Relaxed point defects in HfSe2 (P-3m1)

Each is one defect in a periodic cell, named by the atoms that it adds and removes. Nearby atoms may have rearranged, and its site needn't be the most stable one. Unless it was free, the lattice is the bulk crystal's, which may come from another functional.

P in place of one Hf atom (Hf17PSe36, charge -1), relaxed in r2SCAN+rVV10:
54
Lattice="11.2552 0 0 5.6276 9.7473 0 0 0 12.4141" pbc="T T T"
Hf 1.878 3.248 0.018
Hf 9.386 3.194 0.008
Hf 7.463 6.532 0.002
Hf 11.233 6.48 0.037
Hf 14.984 6.488 0.002
Hf 9.394 9.745 0.017
Hf 13.096 9.73 0.006
P 16.876 9.746 0.023
Se 11.272 2.095 1.499
Se 7.455 8.719 1.49
Se 15.037 8.689 1.463
Se 3.77 2.175 1.569
Se 7.479 2.158 1.557
Se 5.61 5.402 1.555
Se 9.343 5.393 1.554
Se 13.108 5.415 1.593
Se 11.244 8.633 1.602
Se 11.257 4.324 4.649
Se 13.14 7.585 4.647
Se 1.877 1.083 4.656
Se 5.63 1.087 4.663
Se 9.381 1.083 4.656
Se 3.757 4.33 4.663
Se 7.499 4.328 4.662
Se 5.63 7.581 4.655
Se 9.375 7.584 4.65
Hf 3.751 -0.001 6.212
Hf 1.875 3.246 6.212
Hf 5.627 3.247 6.224
Hf 9.38 3.247 6.212
Hf 3.753 6.5 6.211
Hf 7.503 6.497 6.212
Hf 11.257 6.497 6.197
Hf 5.629 9.746 6.212
Hf 13.134 9.745 6.211
Se 3.746 2.16 7.775
Se 7.509 2.16 7.773
Se 11.255 2.163 7.768
Se 5.628 5.42 7.773
Se 9.386 5.417 7.762
Se 13.127 5.415 7.76
Se 7.504 8.662 7.768
Se 11.255 8.658 7.76
Se 15.008 8.662 7.767
Se 5.614 1.094 10.833
Se 3.747 4.317 10.84
Se 9.399 1.015 10.945
Se 7.511 4.334 10.876
Se 11.247 4.327 10.878
Se 5.585 7.627 10.934
Se 9.377 7.574 10.875
Se 13.087 7.556 10.867
Se 1.812 1.037 10.983
Hf 5.621 3.247 12.396

P in place of one Hf atom (Hf17PSe36, charge -1), relaxed in HSE06:
54
Lattice="11.2552 0 0 5.6276 9.7473 0 0 0 12.4141" pbc="T T T"
Hf 3.755 0.005 0.016
P 11.254 0.001 0.021
Hf 1.882 3.236 0.018
Hf 9.386 3.192 0.007
Hf 7.464 6.537 0.002
Hf 11.227 6.475 0.044
Hf 14.979 6.497 -0.001
Hf 13.102 9.725 0.003
Se 15.054 8.7 1.446
Se 11.27 2.088 1.475
Se 7.475 2.153 1.546
Se 5.605 5.405 1.541
Se 9.334 5.388 1.541
Se 7.446 8.722 1.469
Se 3.788 2.184 1.56
Se 13.113 5.406 1.576
Se 11.24 8.641 1.58
Se 1.877 1.082 4.67
Se 5.626 1.087 4.676
Se 9.382 1.081 4.664
Se 3.756 4.327 4.676
Se 7.503 4.331 4.677
Se 11.254 4.326 4.663
Se 5.629 7.583 4.665
Se 9.376 7.581 4.661
Se 13.137 7.583 4.666
Hf 7.508 0.002 6.212
Hf 5.629 3.249 6.225
Hf 9.381 3.241 6.213
Hf 13.128 3.246 6.214
Hf 3.757 6.498 6.212
Hf 7.501 6.502 6.213
Hf 11.253 6.496 6.2
Hf 5.627 9.746 6.213
Hf 9.377 9.742 6.214
Se 9.38 5.412 7.748
Se 13.128 5.418 7.748
Se 11.259 8.657 7.749
Se 3.747 2.16 7.76
Se 7.506 2.163 7.764
Se 11.255 2.16 7.76
Se 5.629 5.418 7.764
Se 7.5 8.664 7.76
Se 15.006 8.66 7.756
Se 5.611 1.09 10.852
Se 3.744 4.318 10.857
Se 7.521 4.343 10.885
Se 11.254 4.326 10.892
Se 13.071 7.549 10.872
Se 9.384 7.579 10.889
Se 1.803 1.032 10.989
Se 9.41 1.009 10.967
Se 5.587 7.637 10.956
Hf 5.631 3.254 12.389

P in place of one Hf atom (Hf17PSe36, atomic moments summing to 0.6 μB), relaxed in HSE06:
54
Lattice="11.2552 0 0 5.6276 9.7473 0 0 0 12.4141" pbc="T T T"
Hf 9.366 3.232 0.007
Hf 5.627 3.252 0.009
Hf 13.136 3.267 0.001
Hf 7.487 6.497 0.003
Hf 11.227 6.476 0.009
Hf 14.982 6.471 0.017
Hf 9.406 9.739 0
Hf 13.086 9.738 0.02
P 16.876 9.746 0.016
Se 11.26 2.025 1.445
Se 7.385 8.741 1.439
Se 15.098 8.72 1.432
Se 3.762 2.171 1.542
Se 7.486 2.162 1.558
Se 5.617 5.404 1.556
Se 9.346 5.396 1.568
Se 13.106 5.413 1.582
Se 11.241 8.635 1.585
Se 1.875 1.08 4.664
Se 5.63 1.086 4.674
Se 9.379 1.082 4.668
Se 3.758 4.331 4.675
Se 7.494 4.326 4.675
Se 11.259 4.321 4.664
Se 5.629 7.578 4.667
Se 9.375 7.587 4.663
Se 13.137 7.583 4.652
Hf 3.749 0.002 6.215
Hf 1.879 3.241 6.215
Hf 5.624 3.244 6.229
Hf 9.378 3.247 6.213
Hf 7.504 6.497 6.214
Hf 11.257 6.499 6.198
Hf 15.005 6.503 6.211
Hf 5.628 9.745 6.213
Hf 13.134 9.742 6.211
Se 13.125 5.412 7.75
Se 3.747 2.159 7.775
Se 7.507 2.156 7.764
Se 11.254 2.164 7.758
Se 5.624 5.421 7.763
Se 9.389 5.417 7.752
Se 7.504 8.661 7.759
Se 11.252 8.658 7.752
Se 15.008 8.663 7.761
Se 5.619 1.095 10.848
Se 3.753 4.319 10.85
Se 7.508 4.332 10.861
Se 11.242 4.328 10.875
Se 9.373 7.57 10.873
Se 13.094 7.561 10.893
Se 1.757 1.01 11.007
Se 9.47 0.994 10.99
Se 5.599 7.7 10.984
